Relaxed structures: amorphous SiO2/HfO2 with an oxide layer of 50% Al and 50% Ti

Each slab has the added oxide between SiO2 below and HfO2 above. Learned potentials melted, quenched and relaxed it. DFT then relaxed only its middle, for up to 12 steps.

A slab (Al4Hf24O110Si24Ti4), relaxed in r2SCAN:
166
Lattice="10.5 0 0 0 10.5 0 0 0 29" pbc="T T F"
O 2.688 8.373 5.349
O 8.114 7.74 5.446
O 5.634 8.903 5.389
O 8.917 5.226 5.681
O 0.233 7.231 5.671
O 9.83 2.774 5.894
O 2.514 5.866 6.019
O 7.098 3.295 6.098
Si 9.237 6.753 6.109
Si 4.132 8.754 6.051
O 1.936 1.716 6.17
Si 1.753 7.309 6.197
Si 7.04 8.724 6.193
O 4.945 4.82 6.34
O 4.581 2.198 6.359
Si 8.638 3.799 6.395
O 7.721 10.191 6.412
Si 0.407 1.832 6.721
O 3.812 10.216 6.659
O 10.269 0.332 6.765
Si 5.612 3.394 6.763
Si 3.354 1.25 6.87
Si 3.883 5.871 6.914
O 4.424 7.41 6.939
Si 8.854 0.055 7.525
O 9.16 6.843 7.732
O 6.888 8.104 7.715
O 1.863 7.658 7.816
O 8.757 3.938 8.021
O 0.353 2.418 8.259
O 3.043 1.366 8.439
O 8.46 1.379 8.375
O 5.71 3.415 8.367
O 3.432 5.638 8.469
Si 8.254 7.881 8.586
O 9.001 9.326 8.569
Si 9.342 2.672 8.853
Si 2.546 6.866 9.094
O 5.007 10.237 9.472
Si 3.873 0.922 9.722
O 3.627 7.933 9.692
Si 5.446 3.438 9.992
O 7.854 7.206 10.009
O 1.429 6.582 10.217
O 4.502 2.202 10.427
O 9.751 2.697 10.415
Si 4.114 9.245 10.444
O 4.689 4.725 10.629
O 2.943 10.426 10.628
O 6.877 3.247 10.74
Si 7.59 6.564 11.482
O 8.364 5.089 11.746
Si 1.731 7.029 11.767
Si 10.138 2.089 11.88
Si 4.578 5.676 11.947
O 6.025 6.444 11.893
O 3.302 6.689 11.922
O 4.778 9.007 11.874
O 0.44 0.657 11.951
O 1.311 8.583 12.034
Si 7.657 3.602 12.133
O 8.652 2.349 12.554
O 8.419 7.439 12.557
O 0.559 3.052 12.829
O 0.801 6.165 12.757
Si 1.303 10.012 12.841
O 4.197 4.845 13.281
O 2.866 10.155 13.347
O 6.752 3.908 13.391
Ti 9.632 6.37 13.434
Si 4.345 9.375 13.402
O 5.513 10.263 14.055
O 0.385 9.955 14.194
O 4.297 7.986 14.255
O 9.465 4.766 14.44
Ti 0.236 3.372 14.576
Ti 3.588 4.418 14.924
O 9.726 7.229 14.977
O 1.927 3.508 15.095
Al 6.775 3.964 15.112
O 8.446 10.357 15.269
Si 10.033 0.079 15.429
Al 6.68 10.287 15.351
O 0.005 1.736 15.537
O 5.074 3.879 15.64
O 7.724 2.685 15.826
O 3.045 5.878 15.911
O 3.116 1.541 16.009
O 7.339 5.371 16.057
Hf 4.239 7.563 16.177
O 5.857 1.088 16.311
Hf 9.291 5.88 16.346
O 3.193 9.272 16.448
O 5.938 9.083 16.559
Ti 4.158 0.362 16.761
O 0.285 4.534 16.771
O 0.219 10.138 16.855
Hf 1.536 2.097 17.141
Hf 7.136 2.145 17.561
O 5.295 6.544 17.567
O 0.371 7.218 17.646
O 2.601 3.651 17.925
Hf 1.701 5.578 17.93
O 8.292 6.884 17.867
O 8.317 3.91 17.99
O 2.889 7.34 17.972
Hf 1.636 9.029 17.977
O 7.789 0.198 18.059
O 2.46 0.502 18.175
O 5.748 3.414 18.314
Hf 6.828 5.398 18.294
Al 6.375 9.589 18.258
O 5.036 0.329 18.556
O 0.081 1.998 18.703
Hf 9.336 0.201 19.404
Hf 4.104 3.793 19.432
O 0.241 5.372 19.389
Hf 9.537 7.282 19.39
O 5.79 8.457 19.395
O 0.236 9.157 19.419
Hf 9.577 3.688 19.46
Hf 4.382 7.175 19.454
Al 3.652 0.296 19.672
O 5.441 5.44 19.817
O 2.888 5.459 19.768
O 2.993 9.096 19.831
O 8.269 2.001 19.893
O 8.206 5.523 19.95
O 8.318 8.961 19.901
O 3.279 2.018 20.006
O 4.133 0.239 21.541
O 9.382 0.241 21.54
O 4.128 3.749 21.538
O 9.379 3.741 21.541
O 4.134 7.241 21.538
O 9.383 7.244 21.538
O 1.606 0.243 21.736
O 6.856 0.242 21.732
O 1.603 3.742 21.736
O 6.853 3.743 21.735
O 1.609 7.245 21.73
O 6.858 7.244 21.738
Hf 2.719 1.993 22.025
Hf 7.97 1.993 22.024
Hf 2.722 5.494 22.022
Hf 7.97 5.493 22.024
Hf 2.725 8.994 22.024
Hf 7.975 8.993 22.025
Hf 0.137 0.24 23.124
Hf 5.39 0.241 23.122
Hf 0.133 3.741 23.124
Hf 5.383 3.743 23.122
Hf 0.14 7.243 23.12
Hf 5.387 7.242 23.124
O 4.093 1.998 23.493
O 6.533 1.991 23.547
O 9.342 1.994 23.497
O 1.284 5.493 23.546
O 4.09 5.496 23.499
O 6.532 5.492 23.549
O 9.343 5.496 23.495
O 1.29 8.991 23.547
O 4.098 8.992 23.498
O 6.539 8.994 23.55
O 9.349 8.994 23.498
O 1.283 1.992 23.551

A slab (Al4Hf24O110Si24Ti4), relaxed in r2SCAN:
166
Lattice="10.5 0 0 0 10.5 0 0 0 29" pbc="T T F"
O 8.064 9.692 5.34
O 6.904 7.275 5.582
O 8.141 2.042 5.782
O 1.143 9.414 5.845
O 1.685 6.778 5.851
O 9.667 7.594 5.856
O 4.306 6.373 5.978
Si 8.178 8.204 6.046
O 1.596 1.596 6.159
O 2.412 4.269 6.219
Si 8.206 0.493 6.335
Si 0.683 7.931 6.379
O 10.346 3.455 6.534
Si 2.838 5.842 6.505
Si 5.647 7.048 6.634
Si 0.858 0.258 6.727
O 9.749 0.4 6.849
Si 1.409 3.101 6.792
Si 8.802 3.103 6.858
O 8.108 4.556 7.033
O 6.993 0.261 7.43
O 5.395 8.51 7.363
O 7.948 8.412 7.666
O 6.148 6.028 7.782
O 0.767 7.976 8.01
O 2.857 6.079 8.099
Si 6.639 9.309 8.099
O 8.52 2.298 8.255
O 1.36 10.481 8.25
O 1.627 2.932 8.379
Si 7.375 5.182 8.35
Si 0.899 9.18 9.1
O 8.432 6.048 9.208
O 6.852 3.969 9.284
Si 7.579 2.555 9.6
O 6.91 9.443 9.658
Si 2.879 5.949 9.786
Si 1.581 3.362 9.892
O 2.214 9.006 10.009
O 10.164 9.518 10.037
O 6.509 1.417 10.107
O 0.156 4.095 10.104
O 2.803 4.376 10.124
O 4.661 9.629 10.318
O 4.235 6.445 10.525
Si 6.063 10.398 10.637
Si 8.169 6.45 10.752
O 1.661 6.585 10.761
O 1.701 2.116 10.867
O 8.485 2.879 10.943
O 8.448 7.979 11.034
O 6.686 5.994 11.092
Si 3.271 9.472 11.123
Si 9.637 3.981 11.332
Si 9.475 9.153 11.454
O 9.138 5.509 11.682
O 3.337 0.399 11.821
Si 5.257 6.194 11.789
O 8.94 0.016 12.119
Si 2.426 1.64 12.223
Si 1.577 7.42 12.181
O 6.358 10.292 12.218
O 0.112 8.25 12.337
O 2.856 8.408 12.301
O 10.374 3.459 12.646
O 4.949 4.872 12.7
O 5.373 7.557 12.653
O 3.43 2.771 12.791
Ti 7.621 1.102 13.06
O 6.179 2.451 13.118
O 1.34 1.058 13.225
Si 4.844 3.357 13.345
O 1.433 6.575 13.575
O 8.051 8.069 13.551
Ti 6.321 8.694 13.74
Hf 9.59 6.953 14.141
Si 9.915 3.528 14.208
O 8.816 2.304 14.382
O 7.532 0.085 14.46
O 9.419 5.019 14.475
Al 1.072 1.354 14.846
O 5.072 9.671 14.806
O 4.533 3.427 14.99
O 0.741 3.124 15.079
Al 1.892 6.852 15.342
O 6.032 7.525 15.258
O 0.311 7.681 15.623
O 10.43 0.5 15.809
O 8.449 7.059 15.809
O 3.087 8.005 15.857
Hf 8.402 0.962 16.147
O 2.311 1.452 16.08
O 6.769 4.673 16.157
O 2.181 5.343 16.178
Ti 4.726 8.582 16.179
Al 5.785 3.255 16.289
Hf 2.718 3.47 16.39
Ti 6.85 6.358 16.542
O 6.809 1.932 16.567
O 7.954 9.646 17.119
Hf 9.469 8.074 17.227
O 5.197 6.758 17.438
O 4.502 3.307 17.516
Hf 0.964 0.996 17.658
O 9.518 1.98 17.726
O 0.072 9.643 17.939
O 5.125 9.553 17.889
O 10.398 6.559 18.19
O 7.762 6.738 18.193
O 2.106 2.806 18.253
O 2.385 10.488 18.603
Hf 7.054 9.574 18.94
O 3.16 5.113 19.185
Hf 1.634 6.393 19.333
Hf 4.83 6.368 19.297
O 7.507 0.923 19.442
Hf 3.9 3.072 19.408
O 8.378 4.21 19.407
O 3.278 7.712 19.423
O 8.762 8.627 19.456
Hf 3.849 9.764 19.481
Hf 8.869 2.305 19.567
Hf 8.994 5.992 19.625
Al 10.252 9.6 19.685
O 0.019 0.923 19.895
O 4.605 1.163 19.883
O 5.445 4.487 19.92
O 5.814 8.156 19.95
O 0.386 4.919 19.989
O 0.697 8.126 20.036
O 1.997 2.819 21.525
O 7.253 2.816 21.534
O 2.002 6.315 21.525
O 7.253 6.309 21.53
O 1.997 9.813 21.525
O 7.247 9.819 21.532
O 4.723 2.815 21.719
O 9.973 2.819 21.73
O 4.725 6.315 21.727
O 9.974 6.319 21.722
O 4.721 9.818 21.727
O 9.967 9.816 21.717
Hf 0.583 1.065 22.005
Hf 5.838 1.068 22.017
Hf 0.588 4.57 22.011
Hf 5.84 4.565 22.013
Hf 0.587 8.069 22.007
Hf 5.835 8.067 22.013
Hf 3.249 2.815 23.109
Hf 8.501 2.817 23.12
Hf 3.249 6.314 23.113
Hf 8.503 6.316 23.115
Hf 3.246 9.815 23.112
Hf 8.501 9.815 23.114
O 1.95 1.065 23.478
O 4.392 1.07 23.538
O 7.203 1.07 23.493
O 9.645 1.061 23.533
O 1.952 4.571 23.488
O 4.394 4.561 23.532
O 7.204 4.565 23.491
O 9.647 4.571 23.538
O 1.954 8.067 23.482
O 4.395 8.065 23.538
O 7.206 8.065 23.484
O 9.648 8.068 23.535

A slab (Al4Hf24O110Si24Ti4), relaxed in r2SCAN:
166
Lattice="10.5 0 0 0 10.5 0 0 0 29" pbc="T T F"
O 3.106 8.949 5.312
O 0.48 10.253 5.341
O 5.95 8.423 5.463
O 4.925 0.256 5.793
O 8.492 9.428 5.9
O 8.967 1.576 6.041
Si 4.584 9.181 5.99
Si 1.683 9.349 6.035
O 7.892 6.78 6.138
Si 9.61 0.079 6.219
Si 7.364 8.308 6.307
O 0.907 7.991 6.428
O 6.48 2.259 6.556
O 8.209 4.13 6.731
O 10.202 5.732 6.851
Si 5.309 1.259 6.997
Si 8.014 2.541 6.963
Si 8.597 5.654 7.082
O 2.145 10.183 7.347
O 3.987 2.076 7.365
Si 0.682 6.831 7.507
O 4.511 8.769 7.584
O 10.131 0.107 7.777
O 2.105 6.207 7.878
O 7.072 8.589 7.89
Si 1.116 0.447 8.34
O 5.833 0.377 8.259
O 1.533 2.036 8.325
O 8.243 2.182 8.535
Si 5.747 9.278 8.529
Si 3.064 2.583 8.563
O 3.358 4.165 8.631
O 8.265 6.064 8.632
O 0.012 7.313 8.911
Si 2.675 5.5 9.198
Si 9.173 6.861 9.713
O 1.229 10.17 9.74
O 10.069 3.533 9.751
O 3.498 1.783 9.887
Si 8.787 2.597 9.979
O 1.49 5.004 10.147
O 5.886 8.993 10.133
O 3.41 6.502 10.246
O 8.356 8.081 10.353
O 9.312 1.268 10.711
O 5.353 3.3 10.849
Si 0.113 4.606 10.8
O 7.873 3.519 10.939
O 9.639 5.896 10.935
Si 7.162 8.816 11.132
Si 4.263 2.152 11.248
Si 1.294 9.86 11.317
O 2.195 8.504 11.512
Si 2.895 7.056 11.721
O 4.941 0.873 11.936
Si 6.552 3.691 11.855
O 10.272 9.586 11.927
O 7.735 10.147 11.867
Si 9.22 0.342 12.02
O 1.67 0.742 12.011
O 3.305 2.867 12.332
O 0.406 3.99 12.296
O 6.316 5.256 12.317
O 6.754 7.896 12.442
O 4.288 7.117 12.542
O 1.954 6.072 12.643
Si 5.769 6.647 12.894
Al 1.874 2.136 12.987
O 6.639 2.708 13.12
O 9.479 1.268 13.34
Al 5.786 1.215 13.403
Si 1.156 4.921 13.483
O 6.206 10.127 14.089
O 1.951 3.67 14.164
O 1.584 8.831 14.211
O 2.302 1.27 14.497
O 5.961 6.783 14.516
O 8.768 7.372 14.457
Ti 7.315 8.604 14.525
O 0.19 5.508 14.608
O 8.801 9.707 14.713
Ti 10.413 8.593 14.8
O 4.863 1.515 14.953
Ti 3.443 2.767 15.128
O 4.5 4.32 15.245
Al 2.205 10.176 15.205
Hf 9.358 1.12 15.336
O 7.577 4.847 15.63
Al 5.453 10.389 15.708
Ti 5.889 5.333 15.789
Hf 9.204 5.986 15.92
O 0.457 10.237 15.863
O 7.499 1.484 15.981
O 3.795 9.707 15.972
O 10.355 2.636 16.075
O 6.619 8.855 16.17
O 0.115 7.713 16.378
O 2.702 2.836 16.758
Si 6.68 1.782 17.383
O 5.591 2.957 17.414
O 5.802 0.326 17.487
O 5.379 5.611 17.543
O 8.286 7.07 17.47
Hf 0.678 3.553 17.581
O 9.752 4.947 17.586
O 2.143 5.049 17.808
O 9.161 9.976 17.811
O 2.088 10.489 17.77
Hf 0.553 9.074 17.936
Hf 3.965 3.979 18.04
Hf 3.887 9.366 18.07
Hf 7.372 8.844 18.217
O 2.495 7.963 18.321
O 7.838 2.038 18.476
O 5.408 8.16 18.565
O 0.343 2.15 18.942
O 0.149 7.461 19.149
O 3.281 2.688 19.32
Hf 9.071 6.096 19.27
Hf 9.098 0.848 19.395
Hf 1.899 6.285 19.375
Hf 5.876 6.335 19.446
Hf 2.133 1.12 19.469
O 3.924 5.369 19.724
O 7.553 7.511 19.735
O 7.356 4.99 19.771
O 7.553 10.132 19.816
O 0.41 10.192 19.799
O 3.68 10.255 19.811
O 0.372 4.989 19.86
O 2.116 0.925 21.487
O 5.617 0.925 21.49
O 9.117 0.926 21.49
O 2.118 6.177 21.496
O 5.617 6.173 21.493
O 9.12 6.177 21.493
O 2.12 3.65 21.685
O 5.619 3.646 21.687
O 9.12 3.65 21.69
O 2.12 8.898 21.688
O 5.62 8.896 21.684
O 9.118 8.898 21.687
Hf 0.369 4.765 21.977
Hf 3.87 4.763 21.975
Hf 7.37 4.762 21.975
Hf 0.368 10.013 21.971
Hf 3.871 10.011 21.97
Hf 7.37 10.012 21.973
Hf 2.119 2.174 23.073
Hf 5.619 2.174 23.076
Hf 9.119 2.174 23.076
Hf 2.118 7.427 23.08
Hf 5.619 7.425 23.077
Hf 9.118 7.426 23.077
O 0.369 0.879 23.443
O 3.869 0.879 23.441
O 7.37 0.878 23.447
O 3.87 6.129 23.449
O 7.369 6.13 23.446
O 0.372 3.32 23.5
O 3.869 3.32 23.5
O 7.368 3.32 23.502
O 0.368 6.131 23.451
O 0.368 8.573 23.5
O 3.87 8.572 23.501
O 7.367 8.571 23.501

A slab (Al4Hf24O110Si24Ti4), relaxed in r2SCAN:
166
Lattice="10.5 0 0 0 10.5 0 0 0 29" pbc="T T F"
O 5.563 3.87 5.366
O 8.309 4.967 5.38
O 2.836 3.386 5.6
O 0.028 6.51 5.64
O 0.514 9.245 5.756
O 0.252 3.848 5.864
O 1.137 1.319 6.058
Si 7.028 4.199 6.068
Si 9.777 5.136 6.102
Si 4.324 3.213 6.242
O 6.629 0.207 6.261
O 9.182 0.542 6.279
O 7.637 2.713 6.276
Si 1.472 2.885 6.337
O 4.456 1.588 6.371
O 4.326 9.26 6.42
Si 0.607 7.782 6.47
Si 0.201 0.11 6.591
Si 5.103 0.162 6.812
Si 7.81 1.194 6.776
O 2.194 7.564 6.788
O 6.644 5.121 7.363
Si 3.623 8.075 7.359
O 4.559 6.758 7.572
O 4.365 4.037 7.665
O 9.522 5.233 7.689
O 10.154 7.907 7.793
O 1.792 2.909 7.928
Si 5.218 5.362 8.131
O 0.399 10.289 8.212
O 5.194 0.178 8.42
O 7.838 1.337 8.378
O 3.38 8.829 8.784
O 1.505 5.288 8.966
Si 10.381 8.952 9.025
Si 10.322 5.222 9.13
Si 1.581 3.652 9.306
Si 4.566 9.688 9.483
O 8.78 9.037 9.604
O 10.471 3.673 9.695
O 5.454 5.595 9.697
O 5.891 8.732 9.747
Si 7.864 1.499 9.966
O 2.642 2.876 10.26
O 9.813 6.236 10.294
O 0.71 8.357 10.302
O 9.389 1.399 10.45
Si 7.367 9.136 10.39
O 3.852 0.225 10.522
O 7.062 0.213 10.606
O 6.847 2.587 10.638
Si 2.868 1.435 11.014
O 1.381 0.871 11.205
Si 5.153 5.917 11.243
Si 0.302 7.092 11.325
O 3.851 5.057 11.622
Si 10.373 1.281 11.737
O 1.456 6.015 11.739
O 4.841 7.474 11.691
O 7.284 8.411 11.856
Ti 6.15 1.692 12.144
O 6.413 5.489 12.158
O 3.808 1.901 12.318
O 10.406 2.685 12.549
Si 2.637 5.387 12.645
Si 5.81 8.445 12.588
O 9.871 0.091 12.698
O 7.626 1.273 12.844
O 10.27 7.635 12.763
O 5.464 10.009 12.935
O 5.964 3.141 13.274
O 2.325 3.916 13.346
Si 6.521 4.645 13.546
Si 3.098 2.504 13.689
O 3.088 6.39 13.784
O 1.852 1.483 13.919
O 8.027 4.682 14.091
O 5.595 7.917 14.145
Hf 8.675 0.368 14.265
Ti 0.262 2.822 14.363
Ti 10.27 8.093 14.586
O 5.537 5.227 14.704
Al 4.502 6.607 14.732
O 8.17 8.989 14.808
O 9.252 2.089 15.023
O 4.002 2.527 14.999
Ti 5.391 9.812 14.998
O 0.071 9.939 15.113
O 6.51 0.764 15.152
O 0.152 4.402 15.275
O 3.681 10.091 15.283
O 1.252 7.667 15.48
O 9.282 6.91 15.636
Hf 1.775 0.302 15.717
Hf 8.719 4.906 15.923
O 1.108 2.173 16.075
Hf 5.666 2.463 16.127
O 3.834 7.034 16.285
Hf 7.835 8.165 16.602
O 7.122 3.76 16.667
Al 2.135 6.78 16.674
O 5.868 8.827 16.667
Al 0.874 3.634 17.043
O 7.563 6.209 17.204
O 1.644 5.231 17.338
O 5.358 1.131 17.48
O 9.657 3.903 17.54
O 2.039 0.002 17.637
O 4.767 3.756 17.604
O 8.821 9.397 17.675
Hf 4.349 8.185 18.04
Hf 6.246 5.067 18.212
O 1.914 2.883 18.356
O 2.427 7.365 18.4
O 5.357 6.757 18.729
Al 3.581 3.182 18.75
O 7.691 1.717 19.128
O 10.3 1.709 19.196
Hf 8.973 0.049 19.312
Hf 1.713 0.942 19.325
Hf 9.043 3.288 19.325
Hf 5.634 0.66 19.381
Hf 1.874 5.635 19.415
O 4.298 9.591 19.47
O 3.8 1.713 19.642
O 7.332 4.396 19.701
O 3.515 4.618 19.779
O 0.23 4.575 19.872
O 7.149 9.802 19.862
O 0.339 9.882 19.874
O 1.998 0.574 21.485
O 5.503 0.571 21.484
O 9.002 0.575 21.485
O 2.007 5.824 21.498
O 5.506 5.823 21.498
O 9.009 5.829 21.505
O 2.002 3.297 21.69
O 5.505 3.296 21.687
O 9.005 3.301 21.693
O 2.007 8.544 21.682
O 5.505 8.542 21.683
O 9.006 8.547 21.691
Hf 0.255 4.415 21.986
Hf 3.755 4.412 21.979
Hf 7.255 4.415 21.984
Hf 0.257 9.662 21.967
Hf 3.756 9.661 21.965
Hf 7.254 9.66 21.969
Hf 2.002 1.822 23.073
Hf 5.503 1.822 23.072
Hf 9.002 1.822 23.074
Hf 2.008 7.078 23.08
Hf 5.506 7.076 23.081
Hf 9.008 7.079 23.087
O 0.25 0.527 23.442
O 3.753 0.529 23.436
O 7.251 0.528 23.441
O 0.253 2.969 23.508
O 3.753 2.97 23.502
O 7.251 2.969 23.506
O 0.263 5.782 23.462
O 3.758 5.781 23.453
O 7.256 5.781 23.459
O 0.26 8.225 23.5
O 3.756 8.226 23.501
O 7.254 8.224 23.502

A slab (Al4Hf24O110Si24Ti4), relaxed in r2SCAN:
166
Lattice="10.5 0 0 0 10.5 0 0 0 29" pbc="T T F"
O 8.124 0.929 5.419
O 9.106 3.44 5.62
O 7.974 6.078 5.563
O 7.489 8.835 5.636
O 5.513 0.102 5.732
O 0.269 1.223 5.691
Si 9.298 1.867 6.057
Si 7.098 10.354 6.081
O 2.879 0.58 6.231
O 4.642 2.486 6.324
Si 8.251 4.642 6.342
Si 7.268 7.373 6.317
O 5.643 7.14 6.356
O 6.774 4.021 6.541
O 1.047 9.253 6.496
Si 1.318 0.357 6.612
Si 4.408 0.924 6.616
O 4.247 4.987 6.579
O 2.831 7.26 6.675
Si 5.257 3.793 7.01
Si 4.265 6.544 6.999
Si 1.547 7.996 7.402
O 7.22 0.104 7.693
O 9.171 1.807 7.677
O 9.016 5.047 7.731
O 0.276 7.023 7.685
O 8.074 7.434 7.75
O 1.049 0.831 8.149
O 4.71 0.629 8.206
Si 9.333 6.546 8.305
O 5.75 8.758 8.509
O 5.366 3.629 8.623
O 4.401 6.579 8.621
Si 6.03 10.327 8.746
Si 10.263 1.562 8.83
O 2.059 8.61 8.81
O 2.837 3.448 9.183
O 0.188 2.978 9.425
Si 5.045 7.76 9.575
Si 4.369 3.506 9.874
O 9.332 6.678 9.928
O 9.746 0.523 9.98
Si 1.52 3.535 10.125
O 6.44 0.182 10.236
O 1.208 5.079 10.432
Si 2.364 8.731 10.373
O 3.972 8.706 10.428
O 6.119 7.266 10.629
O 5.001 2.3 10.739
O 4.28 4.743 10.916
O 1.447 9.94 11.027
O 1.884 7.456 11.199
Si 10.346 10.183 11.221
Si 5.886 1.137 11.429
O 1.677 2.682 11.525
Si 9.314 7.165 11.465
O 9.547 8.786 11.508
Si 1.449 6.021 11.709
O 7.215 1.495 12.291
O 10.453 6.342 12.343
Al 6.282 7.185 12.332
O 4.853 0.347 12.367
O 8.048 6.623 12.369
O 10.031 0.687 12.537
Si 4.114 4.973 12.533
O 2.504 5.363 12.713
O 9.813 3.694 12.77
Ti 0.505 2.422 12.881
O 5.055 6.186 12.989
O 6.361 8.64 13.341
Al 8.416 0.956 13.405
O 4.466 3.647 13.36
Ti 8.785 5.058 13.595
O 7.256 4.278 13.88
Hf 4.72 10.363 14.217
O 3.585 8.775 14.258
O 1.206 2.359 14.502
Al 5.795 3.464 14.46
O 8.039 10.171 14.587
O 8.811 1.969 14.812
Si 7.11 8.834 14.762
O 3.505 1.212 14.868
O 6.112 1.735 14.956
O 9.438 5.436 15.183
O 3.107 5.814 15.317
O 7.896 7.581 15.279
Si 2.273 1.867 15.62
Ti 3.095 7.657 15.569
O 5.889 9.409 15.736
O 5.247 4.222 15.933
Ti 7.58 1.393 15.968
O 1.607 8.428 16.097
Si 3.774 4.669 16.217
O 2.712 3.337 16.363
Al 8.775 6.572 16.382
O 1.737 0.913 16.751
O 3.964 7.899 17.222
O 7.625 2.623 17.332
O 9.811 7.59 17.424
O 7.815 5.571 17.523
O 7.296 0.126 17.622
Hf 1.943 9.559 17.719
O 0.107 2.744 17.843
O 3.474 5.152 17.767
O 3.829 10.472 17.82
O 0.145 5.223 17.861
O 7.138 8.042 17.872
Hf 5.474 9.226 17.932
O 0.009 10.193 17.977
Hf 1.724 4.013 18.189
Hf 8.966 3.957 18.16
Hf 8.792 9.155 18.294
O 1.861 7.793 18.979
O 5.367 2.462 19.105
Hf 3.709 6.603 19.243
Hf 0.12 6.722 19.249
Hf 0.165 1.281 19.277
Hf 3.808 1.319 19.349
Hf 7.112 1.499 19.252
Hf 7.098 6.537 19.285
O 2.135 2.517 19.38
O 5.241 7.875 19.434
O 8.831 2.575 19.625
O 1.905 0.033 19.701
O 5.44 5.406 19.721
O 5.564 10.48 19.707
O 8.854 0.085 19.779
O 1.894 5.321 19.768
O 8.858 5.264 19.777
O 8.928 7.84 19.779
O 0.168 1.189 21.398
O 3.668 1.196 21.394
O 7.168 1.196 21.396
O 0.172 6.439 21.401
O 3.669 6.447 21.399
O 7.167 6.448 21.402
O 0.17 3.913 21.592
O 3.669 3.921 21.595
O 7.172 3.922 21.59
O 0.168 9.163 21.583
O 3.67 9.17 21.597
O 7.168 9.17 21.595
Hf 1.919 5.034 21.884
Hf 5.42 5.039 21.88
Hf 8.922 5.037 21.883
Hf 1.917 10.283 21.876
Hf 5.418 10.287 21.882
Hf 8.919 10.285 21.877
Hf 0.168 2.445 22.983
Hf 3.668 2.448 22.98
Hf 7.169 2.452 22.979
Hf 0.169 7.7 22.981
Hf 3.668 7.698 22.985
Hf 7.168 7.702 22.986
O 1.917 1.153 23.348
O 8.918 1.155 23.35
O 5.416 1.158 23.351
O 1.917 3.595 23.412
O 5.421 3.598 23.404
O 8.919 3.597 23.409
O 1.921 6.406 23.356
O 5.417 6.407 23.354
O 8.919 6.408 23.355
O 1.913 8.848 23.407
O 5.419 8.849 23.413
O 8.922 8.85 23.406
